Relaxed structures from a DFT study of one Ne atom in organosilicate glass (SiCOH) with one methyl group to three Si (modelled as Si30C10O55H30)

They can include metastable forms, forms that only their symmetry keeps from distorting, and reference structures, such as a clean host or a free molecule. Many lattices were held, and may come from another functional. Learned potentials proposed many of the starting structures, and made any amorphous part.

A cell of the film with one added Ne (10 C, 30 H, 1 Ne, 55 O and 30 Si atoms), relaxed in r2SCAN+rVV10:
126
Lattice="11.9381 -0.1924 -0.2767 -0.1928 12.2302 -0.2485 -0.2786 -0.251 11.684" pbc="T T T"
Si 3.561 7.649 -0.196
C 9.127 9.7 -0.21
O 3.011 9.17 -0.087
O 5.811 3.076 -0.003
O 1.294 11.123 -0.005
O 3.364 4.129 0.069
O 0.775 4.549 0.143
O 2.403 6.593 0.18
H 0.05 1.541 0.329
Si 4.25 2.795 0.328
Si 7.428 10.207 0.252
Si 2.206 5.066 0.719
O 10.316 5.068 0.689
H 9.761 9.714 0.679
O 7.722 4.67 0.847
O 4.814 7.397 0.775
O 7.42 11.631 1.061
H 1.486 2.032 1.231
C 0.593 1.405 1.268
O 6.794 9.097 1.258
Si 0.865 11.892 1.351
H 11.715 7.672 1.615
H 9.463 2.181 1.694
Si 9.112 4.624 1.687
O 11.571 10.848 1.722
O 4.154 2.473 1.937
Si 5.774 8.025 1.89
H -0.032 1.78 2.084
H 1.421 8.417 2.266
C 9.45 2.983 2.44
O 2.064 11.868 2.478
O 6.488 1.434 2.558
C 2.241 5.004 2.557
O 6.602 6.826 2.554
O 5.283 11.28 2.631
Si 6.862 -0.126 2.651
C 0.404 8.325 2.665
H 10.422 2.996 2.946
H 2.111 3.978 2.913
H 3.2 5.372 2.94
O 8.971 5.736 2.876
Si 11.673 9.756 2.928
H 1.445 5.62 2.988
O 4.85 8.712 3.031
Si 5.251 2.32 3.105
H 8.688 2.729 3.183
O 5.87 3.751 3.547
H 0.448 7.649 3.527
O 10.158 9.602 3.47
Si 7.765 6.518 3.619
Si 4.848 10.161 3.73
O 7.611 11.858 3.703
Si 2.091 11.416 4.043
O 8.321 7.88 4.258
O 3.38 10.47 4.297
O 0.721 10.608 4.349
O 4.593 1.658 4.428
Si 9.39 8.982 4.737
O 7.12 5.652 4.827
O 5.958 10.2 4.923
Ne 0.612 3.253 5.008
Si 6.257 4.31 5.017
Si 7.313 11.091 5.098
H 10.221 5.228 5.159
O 2.418 0.47 5.283
O 8.576 10.169 5.471
Si 3.727 1.299 5.748
O 10.474 8.344 5.73
O 7.189 3.194 5.786
O 4.876 4.614 5.821
C 10.154 5.52 6.212
O 7.264 -0.087 6.544
O 3.292 2.641 6.543
H 9.096 5.617 6.475
O 0.712 7.101 6.459
Si 11.052 7.082 6.555
O 4.631 0.375 6.723
H 10.57 4.704 6.814
Si 3.731 4.159 6.888
O 2.402 5.083 6.852
H 7.417 9.028 7.288
Si 7.397 3.06 7.397
Si 1.878 6.515 7.419
Si 6.047 0.386 7.509
O 3.172 7.5 7.466
O 6.376 1.913 7.946
O 8.877 2.735 7.969
O 6.996 4.522 7.958
O 10.94 7.483 8.135
O 5.604 6.68 8.284
C 7.626 9.374 8.303
H 2.191 9.674 8.336
H 8.491 10.041 8.261
O 4.395 4.312 8.371
O 5.787 11.637 8.536
Si 4.35 7.674 8.567
O 4.835 9.199 8.579
Si 5.748 5.141 8.768
H 1.178 11.039 8.803
O 1.217 6.416 8.913
H 7.91 8.489 8.882
Si 6.108 10.112 9.03
C 2.019 10.411 9.124
H 2.904 11.047 9.184
H 8.709 0.154 9.493
H 10.457 0.44 9.459
Si 9.157 2.534 9.587
Si -0.03 7.213 9.63
C 9.516 0.763 9.916
H 3.667 1.363 9.926
O 3.766 7.168 9.976
O 10.366 3.506 10.063
O 6.078 5.006 10.341
O 11.098 6.031 10.327
O 7.803 2.969 10.377
O 0.416 8.518 10.468
Si 1.55 9.669 10.74
O 6.167 10.131 10.651
H 9.308 10.113 10.736
H 9.558 0.556 10.99
H 2.365 0.918 11.038
C 3.433 1.134 10.973
Si 10.98 4.609 11.079
H 8.855 8.432 11.067
H 3.988 0.23 11.248
Si 6.718 3.805 11.237

A cell of the film with one added Ne (10 C, 30 H, 1 Ne, 55 O and 30 Si atoms), relaxed in r2SCAN+rVV10:
126
Lattice="11.9381 -0.1924 -0.2767 -0.1928 12.2302 -0.2485 -0.2786 -0.251 11.684" pbc="T T T"
Si 3.567 7.649 -0.205
C 9.132 9.703 -0.223
O 3.021 9.171 -0.094
O 5.812 3.081 0
O 1.293 11.114 -0.011
O 3.365 4.133 0.074
O 0.776 4.555 0.15
O 2.408 6.597 0.177
Si 7.432 10.204 0.241
H 0.131 1.547 0.255
Si 4.251 2.799 0.327
Si 2.209 5.073 0.722
O 10.315 5.079 0.681
H 9.768 9.72 0.665
O 7.721 4.685 0.838
O 4.825 7.395 0.758
O 7.422 11.63 1.047
C 0.602 1.408 1.231
H 1.493 2.04 1.264
O 6.803 9.094 1.25
Si 0.864 11.896 1.337
H 11.71 7.693 1.58
H 11.854 1.583 1.723
H 9.459 2.188 1.664
Si 9.112 4.631 1.676
O 11.564 10.866 1.715
O 4.153 2.47 1.935
Si 5.78 8.023 1.878
H 1.415 8.43 2.246
C 9.446 2.983 2.418
O 6.49 1.432 2.545
O 6.605 6.825 2.548
O 2.061 11.874 2.466
Si 6.863 -0.128 2.637
C 2.242 5.022 2.562
C 0.395 8.337 2.637
O 5.283 11.278 2.615
H 10.416 2.989 2.928
H 2.088 4.002 2.928
H 3.207 5.374 2.944
O 8.974 5.735 2.871
Si 11.668 9.765 2.914
H 1.459 5.66 2.983
O 4.85 8.71 3.015
Si 5.254 2.316 3.099
H 8.681 2.724 3.155
O 5.877 3.746 3.542
H 0.432 7.653 3.494
O 10.155 9.607 3.46
Si 7.767 6.518 3.613
Si 4.847 10.16 3.714
O 7.61 11.855 3.69
Si 2.09 11.417 4.029
O 8.323 7.88 4.252
O 3.378 10.467 4.279
O 0.719 10.609 4.335
O 4.602 1.651 4.423
Si 9.39 8.986 4.728
O 7.123 5.651 4.82
O 5.955 10.199 4.909
Si 6.263 4.307 5.01
Si 7.309 11.091 5.086
H 10.201 5.235 5.16
O 2.421 0.467 5.272
O 8.572 10.17 5.462
Si 3.728 1.297 5.74
O 10.475 8.351 5.723
O 7.194 3.194 5.782
O 4.881 4.611 5.812
C 10.145 5.53 6.213
O 0.71 7.103 6.446
O 7.259 -0.086 6.531
O 3.29 2.641 6.529
H 9.089 5.633 6.485
Si 11.051 7.088 6.547
O 4.628 0.376 6.724
H 10.562 4.713 6.814
O 2.405 5.088 6.829
Si 3.731 4.159 6.875
H 7.416 9.022 7.277
Si 7.4 3.06 7.394
Si 1.878 6.515 7.403
Si 6.047 0.386 7.502
O 3.169 7.503 7.453
O 6.379 1.911 7.941
O 8.88 2.737 7.97
O 6.993 4.521 7.952
O 10.947 7.489 8.128
H 8.491 10.036 8.248
O 5.6 6.678 8.273
C 7.627 9.369 8.292
H 2.193 9.683 8.326
O 4.39 4.311 8.36
O 5.793 11.635 8.528
Si 4.347 7.674 8.556
O 4.835 9.198 8.569
Si 5.743 5.139 8.759
H 1.186 11.05 8.805
O 1.218 6.407 8.897
H 7.911 8.484 8.871
Si 6.11 10.108 9.02
Ne 1.476 3.198 9.138
C 2.025 10.416 9.119
H 2.913 11.048 9.182
H 10.436 0.43 9.439
H 8.687 0.158 9.518
Si 9.157 2.535 9.588
Si -0.023 7.21 9.618
C 9.509 0.762 9.918
H 3.663 1.383 9.917
O 3.761 7.167 9.963
O 10.372 3.5 10.065
O 6.069 5.005 10.333
O 11.103 6.027 10.313
O 7.804 2.975 10.376
O 0.43 8.511 10.458
O 6.169 10.124 10.641
Si 1.558 9.666 10.732
H 9.309 10.117 10.722
H 9.575 0.56 10.992
H 2.371 0.918 11.032
C 3.437 1.143 10.963
Si 10.983 4.61 11.075
H 8.863 8.435 11.054
H 4.001 0.242 11.228
Si 6.716 3.811 11.232

A cell of the film with one added Ne (10 C, 30 H, 1 Ne, 55 O and 30 Si atoms), relaxed in r2SCAN+rVV10:
126
Lattice="11.9381 -0.1924 -0.2767 -0.1928 12.2302 -0.2485 -0.2786 -0.251 11.684" pbc="T T T"
C 9.141 9.729 -0.25
Si 3.562 7.637 -0.183
O 3.007 9.157 -0.074
O 5.811 3.073 0.015
O 1.289 11.113 -0.011
H 11.888 1.305 0.076
O 3.357 4.105 0.067
O 0.776 4.541 0.107
O 2.418 6.578 0.225
Si 7.444 10.22 0.235
Si 4.25 2.777 0.328
H 9.794 9.761 0.624
Si 2.198 5.038 0.719
O 10.331 5.046 0.705
O 7.735 4.667 0.836
O 4.846 7.402 0.75
O 7.433 11.644 1.047
H 1.457 2.011 1.111
C 0.569 1.39 1.247
O 6.831 9.101 1.244
Si 0.854 11.884 1.342
H 11.704 7.68 1.577
H 9.466 2.165 1.705
Si 9.116 4.611 1.692
O 11.566 10.838 1.718
O 4.147 2.447 1.935
Si 5.801 8.033 1.868
H 0.016 1.796 2.099
H 1.413 8.39 2.263
C 9.443 2.969 2.45
O 6.62 6.834 2.543
O 2.056 11.87 2.465
Si 6.874 -0.115 2.638
O 6.499 1.445 2.555
C 2.195 4.931 2.555
C 0.388 8.308 2.644
O 5.292 11.294 2.611
H 1.994 3.906 2.884
O 8.97 5.72 2.882
Si 11.672 9.742 2.92
H 10.407 2.983 2.968
H 3.168 5.228 2.962
H 1.434 5.588 2.986
O 4.869 8.727 2.997
Si 5.248 2.314 3.101
H 8.671 2.716 3.183
O 5.849 3.753 3.542
H 0.407 7.616 3.494
O 10.159 9.594 3.47
Si 7.767 6.513 3.619
Si 4.857 10.171 3.703
O 7.62 11.862 3.692
Si 2.091 11.409 4.027
O 8.33 7.868 4.269
O 3.386 10.468 4.27
O 0.729 10.589 4.335
O 4.6 1.645 4.426
Ne 3.015 7.298 4.591
Si 9.391 8.982 4.74
O 7.101 5.654 4.82
O 5.96 10.205 4.902
Si 6.238 4.312 5.012
Si 7.314 11.096 5.085
H 10.171 5.243 5.179
O 2.416 0.461 5.269
O 8.572 10.172 5.464
Si 3.722 1.291 5.74
O 10.474 8.358 5.744
O 7.171 3.196 5.78
O 4.859 4.617 5.819
C 10.112 5.539 6.231
O 7.257 -0.085 6.532
O 3.284 2.634 6.531
H 9.056 5.652 6.498
O 0.69 7.086 6.47
Si 11.034 7.088 6.569
O 4.62 0.365 6.72
H 10.518 4.718 6.834
Si 3.718 4.151 6.886
O 2.386 5.072 6.858
H 7.382 9.011 7.271
Si 7.382 3.058 7.39
Si 1.857 6.5 7.43
Si 6.038 0.38 7.499
O 3.147 7.491 7.478
O 6.364 1.907 7.937
O 8.863 2.734 7.961
O 6.981 4.518 7.955
O 10.93 7.491 8.149
H 8.47 10.014 8.238
O 5.582 6.671 8.292
C 7.602 9.353 8.286
H 2.172 9.643 8.337
O 4.383 4.297 8.368
O 5.78 11.626 8.522
Si 4.326 7.663 8.578
O 4.813 9.188 8.596
Si 5.733 5.13 8.769
H 1.154 11.002 8.805
O 1.194 6.395 8.923
H 7.884 8.464 8.861
Si 6.095 10.102 9.024
C 2.003 10.383 9.123
H 2.884 11.027 9.17
H 8.708 0.145 9.447
H 10.455 0.438 9.464
Si 9.141 2.526 9.578
Si -0.046 7.204 9.64
C 9.501 0.753 9.898
H 3.671 1.371 9.914
O 3.733 7.15 9.979
O 10.345 3.498 10.063
O 6.068 4.994 10.341
O 11.071 6.025 10.332
O 7.786 2.952 10.369
O 0.414 8.497 10.488
O 6.168 10.137 10.645
Si 1.547 9.651 10.747
H 9.298 10.137 10.677
H 9.512 0.536 10.971
H 2.394 0.872 11.03
C 3.455 1.118 10.959
H 8.871 8.457 11.038
Si 10.971 4.597 11.075
H 4.036 0.224 11.212
Si 6.715 3.797 11.237

A cell of the film with one added Ne (10 C, 30 H, 1 Ne, 55 O and 30 Si atoms), relaxed in r2SCAN+rVV10:
126
Lattice="11.9381 -0.1924 -0.2767 -0.1928 12.2302 -0.2485 -0.2786 -0.251 11.684" pbc="T T T"
Si 3.565 7.674 -0.201
C 9.137 9.733 -0.221
O 3.012 9.194 -0.097
O 5.822 3.093 -0.028
O 1.3 11.153 -0.018
O 3.381 4.158 0.059
O 0.79 4.565 0.117
O 2.409 6.617 0.177
Si 7.438 10.239 0.243
Si 4.262 2.819 0.308
H -0.026 1.552 0.389
Si 2.214 5.086 0.706
O 10.332 5.074 0.678
H 9.774 9.751 0.666
O 7.738 4.673 0.837
O 4.816 7.428 0.774
O 7.434 11.66 1.057
H 1.486 2.046 1.151
O 6.802 9.126 1.245
C 0.596 1.425 1.278
Si 0.876 11.913 1.345
H 11.727 7.68 1.629
H 9.506 2.196 1.712
Si 9.128 4.638 1.679
O 11.586 10.863 1.715
O 4.17 2.49 1.916
Si 5.785 8.054 1.881
H 0.049 1.817 2.141
H 1.434 8.441 2.249
C 9.47 3.006 2.45
C 2.228 5.014 2.545
O 6.618 6.854 2.536
O 2.079 11.886 2.469
Si 6.878 -0.097 2.648
O 6.505 1.464 2.555
O 5.299 11.31 2.63
C 0.424 8.343 2.665
H 2.124 3.981 2.891
H 3.169 5.409 2.946
O 8.983 5.759 2.859
Si 11.69 9.774 2.925
H 10.432 3.035 2.973
H 1.406 5.601 2.966
O 4.869 8.741 3.03
Si 5.26 2.348 3.091
H 8.698 2.75 3.181
O 5.872 3.782 3.533
H 0.489 7.674 3.532
O 10.174 9.623 3.463
Si 7.777 6.543 3.603
Si 4.865 10.19 3.728
O 7.628 11.886 3.699
Si 2.105 11.441 4.036
O 8.333 7.904 4.246
O 3.396 10.497 4.294
O 0.736 10.632 4.343
O 4.597 1.69 4.412
Si 9.403 9.003 4.729
O 7.13 5.677 4.81
O 5.974 10.228 4.921
Si 6.264 4.338 5.002
Ne 0.588 3.233 5.055
H 10.24 5.253 5.137
Si 7.331 11.118 5.094
O 2.429 0.498 5.273
O 8.592 10.192 5.464
Si 3.738 1.327 5.735
O 10.484 8.362 5.723
O 7.194 3.22 5.77
O 4.886 4.643 5.812
C 10.171 5.536 6.193
O 7.283 -0.061 6.542
O 3.306 2.666 6.537
H 9.113 5.628 6.456
O 0.725 7.125 6.454
Si 11.063 7.1 6.545
O 4.648 0.4 6.703
H 10.591 4.717 6.788
Si 3.745 4.185 6.882
O 2.413 5.106 6.85
H 7.42 9.056 7.28
Si 7.406 3.087 7.38
Si 1.89 6.538 7.417
Si 6.058 0.413 7.497
O 3.184 7.523 7.463
O 6.384 1.942 7.931
O 8.888 2.76 7.948
O 7.01 4.55 7.943
O 10.945 7.496 8.126
H 8.496 10.071 8.249
O 5.618 6.708 8.283
C 7.631 9.404 8.294
H 2.199 9.696 8.326
O 4.411 4.338 8.363
O 5.791 11.666 8.525
Si 4.361 7.698 8.566
O 4.842 9.225 8.58
Si 5.765 5.167 8.76
H 1.181 11.059 8.787
O 1.226 6.441 8.91
H 7.916 8.519 8.873
Si 6.115 10.143 9.023
C 2.023 10.435 9.112
H 2.906 11.074 9.172
H 8.74 0.173 9.446
H 10.487 0.47 9.446
Si 9.171 2.555 9.564
Si -0.024 7.236 9.623
C 9.536 0.784 9.887
H 3.649 1.411 9.899
O 10.378 3.53 10.04
O 3.776 7.19 9.973
O 6.102 5.027 10.331
O 11.106 6.056 10.324
O 7.818 2.983 10.359
O 0.418 8.546 10.456
O 6.178 10.17 10.643
Si 1.553 9.696 10.729
H 9.314 10.145 10.722
C 3.437 1.166 10.947
H 9.558 0.571 10.961
H 2.374 0.935 11.028
Si 10.992 4.626 11.063
H 8.866 8.464 11.059
H 4.009 0.266 11.2
Si 6.735 3.819 11.222

A cell of the film with one added Ne (10 C, 30 H, 1 Ne, 55 O and 30 Si atoms), relaxed in r2SCAN+rVV10:
126
Lattice="12.0068 0.1741 -0.2064 0.1736 11.9403 -0.0098 -0.2065 -0.0116 12.2432" pbc="T T T"
H 2.796 0.498 0.044
O 8.927 1.971 -0.014
C 11.224 0.297 0.103
H 2.772 9.422 0.064
O 6.755 3.464 0.233
O 8.799 8.674 0.167
O 8.716 11.302 0.238
H 11.872 1.147 0.337
Si 8.348 3.417 0.426
O 6.501 9.977 0.361
Si 3.103 4.956 0.496
Si 9.504 0.604 0.648
H 11.81 11.343 0.574
Si 8.052 9.951 0.82
Si 5.048 9.53 0.919
O 3.526 6.27 1.326
O 2.467 3.889 1.537
O 5.301 8.13 1.71
O 8.705 3.718 1.96
O 4.575 10.618 2.045
O 9.416 0.752 2.272
H 1.646 0.934 2.29
O 4.379 2.269 2.303
Si 4.522 6.913 2.411
O 8.221 9.856 2.43
O 6.816 1.237 2.738
Si 2.948 2.945 2.76
O 5.624 5.833 2.9
H 11.584 8.997 2.972
C 1.678 1.664 3.106
H 0.678 2.094 3.214
Si 8.302 1.027 3.405
Si 5.385 1.616 3.391
H 11.296 4.146 3.368
H 0.515 10.283 3.545
Si 8.876 3.852 3.564
H 10.475 5.681 3.641
Si 4.795 10.72 3.645
O 3.664 7.437 3.676
C 11.766 9.766 3.729
C 10.493 4.626 3.937
H 10.841 10.332 3.871
O 4.64 0.334 4.041
H 1.918 1.128 4.03
Si 7.816 10.183 3.96
O 3.282 3.822 4.117
O 6.206 10.063 4.102
O 8.723 2.353 4.212
O 7.65 4.703 4.163
Si 6.393 5.668 4.319
O 3.591 9.98 4.42
O 8.361 11.664 4.354
O 5.568 2.641 4.63
O 6.946 7.088 4.811
H 11.088 2.111 4.892
Si 3.368 8.441 4.905
H 11.811 0.503 5.049
H 10.747 4.583 4.998
O 8.482 9.161 5.016
Si 4.49 3.712 5.211
O 5.306 5.097 5.39
O 1.847 8.273 5.374
Si 0.34 8.852 5.512
C 11.228 1.269 5.569
O 11.44 7.746 5.74
H 10.245 0.848 5.795
Si 7.824 7.936 5.857
O 4.362 8.126 6.122
O 9.018 7.081 6.524
O 3.93 3.26 6.65
O 0.312 9.989 6.687
O 1.554 2.204 6.945
Si 10.587 7.05 6.913
O 6.833 8.452 7.014
O 3.68 0.639 7.079
O 11.024 5.497 7.12
Ne 2.267 5.804 7.105
Si 0.086 1.591 7.303
Si 3.092 2.122 7.423
Si 5.259 8.64 7.372
O 5.054 10.247 7.587
O 11.296 2.938 7.909
O 2.508 10.516 8.059
Si 0.895 10.623 8.055
Si 3.934 11.292 8.061
O 0.281 0.242 8.233
O 10.827 7.878 8.285
Si 11.17 4.474 8.38
H 4.817 6.589 8.576
H 8.248 9.305 8.691
C 4.757 7.651 8.833
O 3.202 2.336 9.026
H 5.275 4.338 9.026
H 3.713 7.87 9.087
O 9.858 4.664 9.329
O 0.343 9.754 9.305
H 6.891 3.73 9.406
O 0.47 4.746 9.457
Si 11.646 8.54 9.521
O 4.26 11.857 9.55
H 5.377 7.824 9.716
C 8.024 9.503 9.74
C 6.046 4.306 9.803
H 6.946 9.398 9.882
H 6.398 5.326 9.989
H 8.274 10.548 9.954
O 0.749 7.289 10.232
Si 3.644 1.337 10.258
O 8.839 6.835 10.517
Si 9.646 5.452 10.741
Si 0.55 5.751 10.737
O 10.591 8.828 10.704
Si 9.008 8.426 10.849
H 1.436 0.516 10.937
O 4.914 1.992 11.014
H 3.643 10.154 11.108
Si 5.402 3.515 11.332
O 11.136 5.792 11.319
H 11.222 12.065 11.254
C 2.251 1.063 11.419
H 3.646 8.398 11.351
O 1.764 5.354 11.681
H 1.852 2.017 11.782
O 8.837 4.533 11.758
O 4.146 4.346 11.939
C 3.565 9.363 11.859

A cell of the film with one added Ne (10 C, 30 H, 1 Ne, 55 O and 30 Si atoms), relaxed in r2SCAN+rVV10:
126
Lattice="12.0068 0.1741 -0.2064 0.1736 11.9403 -0.0098 -0.2065 -0.0116 12.2432" pbc="T T T"
H 2.785 0.492 0.035
O 8.956 1.959 -0.017
C 11.243 0.276 0.135
H 2.773 9.42 0.054
O 6.774 3.44 0.238
O 8.788 8.671 0.172
O 8.726 11.297 0.242
H 11.888 1.13 0.359
Si 8.369 3.402 0.424
O 6.499 9.997 0.366
Si 3.114 4.959 0.487
H 11.824 11.332 0.626
Si 9.519 0.594 0.66
Si 8.049 9.953 0.824
Si 5.044 9.543 0.917
O 3.522 6.282 1.31
O 2.474 3.896 1.53
O 5.298 8.14 1.704
O 8.734 3.699 1.957
O 4.564 10.623 2.046
O 9.412 0.747 2.282
H 1.651 0.938 2.281
O 4.381 2.272 2.303
Si 4.511 6.925 2.4
O 8.216 9.857 2.435
O 6.813 1.236 2.742
Si 2.95 2.95 2.754
O 5.609 5.843 2.894
H 11.579 9.006 2.974
C 1.676 1.671 3.094
H 0.675 2.102 3.192
Si 8.298 1.025 3.412
Si 5.382 1.616 3.394
H 11.298 4.148 3.404
H 0.515 10.29 3.549
Si 8.876 3.847 3.562
Si 4.785 10.723 3.647
H 10.467 5.681 3.659
O 3.647 7.451 3.661
C 11.763 9.775 3.732
H 10.839 10.343 3.874
O 4.634 0.337 4.044
H 1.909 1.139 4.023
C 10.484 4.627 3.958
Si 7.806 10.183 3.965
O 3.282 3.825 4.112
O 7.636 4.701 4.125
O 6.196 10.062 4.102
O 8.718 2.352 4.219
Si 6.388 5.67 4.306
O 3.579 9.987 4.423
O 8.351 11.664 4.362
O 5.564 2.64 4.635
O 6.95 7.083 4.805
H 11.094 2.11 4.884
Si 3.356 8.444 4.899
H 11.823 0.504 5.048
H 10.72 4.587 5.023
O 8.473 9.162 5.021
Si 4.487 3.716 5.21
O 5.308 5.098 5.384
O 1.838 8.27 5.377
Si 0.332 8.856 5.514
C 11.233 1.268 5.563
O 11.426 7.755 5.74
H 10.251 0.842 5.783
Si 7.817 7.933 5.858
O 4.355 8.123 6.111
O 9.009 7.082 6.533
O 3.918 3.271 6.648
O 0.307 9.991 6.691
Ne 8.224 3.875 6.909
Si 10.58 7.056 6.916
O 1.553 2.199 6.952
O 6.822 8.447 7.011
O 3.685 0.643 7.078
O 11.02 5.504 7.117
Si 0.082 1.591 7.301
Si 3.093 2.125 7.424
Si 5.247 8.635 7.366
O 5.044 10.242 7.582
O 11.291 2.943 7.9
O 2.501 10.527 8.061
Si 0.888 10.627 8.059
Si 3.932 11.294 8.059
O 0.267 0.244 8.236
O 10.824 7.881 8.288
Si 11.171 4.478 8.374
H 4.795 6.581 8.558
H 8.246 9.297 8.696
C 4.743 7.641 8.823
O 3.214 2.339 9.026
H 5.305 4.316 9.027
H 3.703 7.866 9.084
O 9.866 4.665 9.33
O 0.339 9.757 9.309
H 6.918 3.713 9.426
O 0.477 4.753 9.441
Si 11.643 8.543 9.525
O 4.265 11.857 9.548
H 5.368 7.802 9.705
C 8.013 9.488 9.744
C 6.069 4.29 9.811
H 6.936 9.364 9.879
H 6.417 5.311 9.993
H 8.243 10.536 9.964
O 0.747 7.292 10.236
Si 3.65 1.336 10.258
O 8.848 6.829 10.528
Si 9.658 5.446 10.745
Si 0.559 5.749 10.729
O 10.586 8.831 10.709
H 1.433 0.526 10.922
Si 9.005 8.422 10.856
O 4.918 1.984 11.023
H 3.641 10.168 11.106
Si 5.417 3.504 11.341
O 11.151 5.781 11.319
H 3.659 8.412 11.339
H 11.25 12.023 11.289
C 2.25 1.065 11.411
O 1.782 5.344 11.659
H 1.856 2.019 11.777
O 8.849 4.523 11.758
O 4.168 4.346 11.949
C 3.567 9.373 11.852

A cell of the film with one added Ne (10 C, 30 H, 1 Ne, 55 O and 30 Si atoms), relaxed in r2SCAN+rVV10:
126
Lattice="12.0068 0.1741 -0.2064 0.1736 11.9403 -0.0098 -0.2065 -0.0116 12.2432" pbc="T T T"
H 2.799 0.5 0.041
O 8.925 1.968 -0.019
C 11.222 0.293 0.102
H 2.768 9.413 0.067
O 6.754 3.462 0.227
O 8.796 8.672 0.162
O 8.713 11.299 0.231
H 11.87 1.143 0.336
Si 8.348 3.414 0.42
O 6.498 9.977 0.35
Si 3.106 4.956 0.486
Si 9.501 0.601 0.644
H 11.806 11.339 0.574
Si 8.047 9.95 0.813
Si 5.046 9.531 0.913
O 3.538 6.27 1.309
O 2.467 3.894 1.53
O 5.303 8.134 1.709
O 8.703 3.715 1.955
O 4.576 10.623 2.036
O 9.408 0.748 2.267
H 1.635 0.94 2.283
O 4.372 2.268 2.3
Si 4.524 6.912 2.402
O 8.213 9.855 2.424
O 6.808 1.235 2.736
Si 2.942 2.948 2.753
Ne 0.885 6.429 2.81
O 5.626 5.831 2.891
H 11.555 9.013 2.967
C 1.668 1.672 3.098
H 0.669 2.105 3.204
Si 8.295 1.024 3.4
Si 5.376 1.613 3.39
H 11.291 4.163 3.355
H 0.511 10.285 3.538
Si 8.871 3.848 3.56
Si 4.788 10.718 3.638
H 10.456 5.686 3.654
O 3.662 7.429 3.667
C 11.757 9.776 3.726
C 10.485 4.626 3.935
H 10.841 10.353 3.881
O 4.632 0.331 4.038
H 1.905 1.137 4.023
Si 7.808 10.18 3.955
O 3.276 3.826 4.109
O 6.199 10.06 4.097
O 8.718 2.349 4.207
O 7.645 4.698 4.157
Si 6.391 5.666 4.312
O 8.354 11.662 4.35
O 3.582 9.974 4.405
O 5.557 2.638 4.629
O 6.945 7.085 4.805
H 11.084 2.112 4.885
Si 3.361 8.436 4.893
H 11.808 0.504 5.044
H 10.744 4.572 4.994
O 8.476 9.159 5.011
Si 4.482 3.715 5.206
O 5.303 5.097 5.383
O 1.84 8.263 5.361
Si 0.334 8.85 5.503
C 11.224 1.27 5.562
O 11.43 7.746 5.728
H 10.241 0.848 5.788
Si 7.819 7.934 5.852
O 4.355 8.125 6.112
O 9.012 7.082 6.523
O 3.916 3.27 6.646
O 0.31 9.984 6.681
O 1.549 2.2 6.94
Si 10.583 7.051 6.906
O 6.827 8.45 7.007
O 3.681 0.643 7.072
O 11.02 5.497 7.113
Si 0.081 1.59 7.297
Si 3.088 2.124 7.418
Si 5.252 8.64 7.362
O 5.05 10.248 7.574
O 11.295 2.94 7.905
O 2.504 10.52 8.05
Si 0.891 10.623 8.047
Si 3.932 11.293 8.051
O 0.272 0.24 8.226
O 10.828 7.878 8.277
Si 11.169 4.476 8.374
H 4.806 6.593 8.571
H 8.243 9.298 8.686
C 4.748 7.656 8.825
O 3.2 2.335 9.021
H 5.281 4.335 9.017
H 3.706 7.878 9.079
O 9.859 4.665 9.325
O 0.34 9.756 9.299
H 6.897 3.731 9.4
O 0.47 4.751 9.447
Si 11.644 8.542 9.514
O 4.259 11.855 9.542
H 5.368 7.829 9.708
C 8.019 9.498 9.734
C 6.05 4.304 9.795
H 6.941 9.392 9.877
H 8.267 10.544 9.947
H 6.398 5.325 9.984
O 0.746 7.292 10.228
Si 3.646 1.334 10.251
O 8.839 6.833 10.513
Si 9.648 5.45 10.738
Si 0.55 5.753 10.73
O 10.587 8.828 10.697
Si 9.005 8.424 10.845
H 1.439 0.512 10.934
O 4.919 1.987 11.004
H 3.632 10.145 11.104
Si 5.403 3.511 11.323
O 11.138 5.791 11.315
H 11.221 12.059 11.253
C 2.254 1.062 11.414
H 3.64 8.391 11.352
O 1.766 5.356 11.673
H 1.854 2.016 11.774
O 8.838 4.53 11.753
O 4.142 4.338 11.926
C 3.559 9.357 11.857
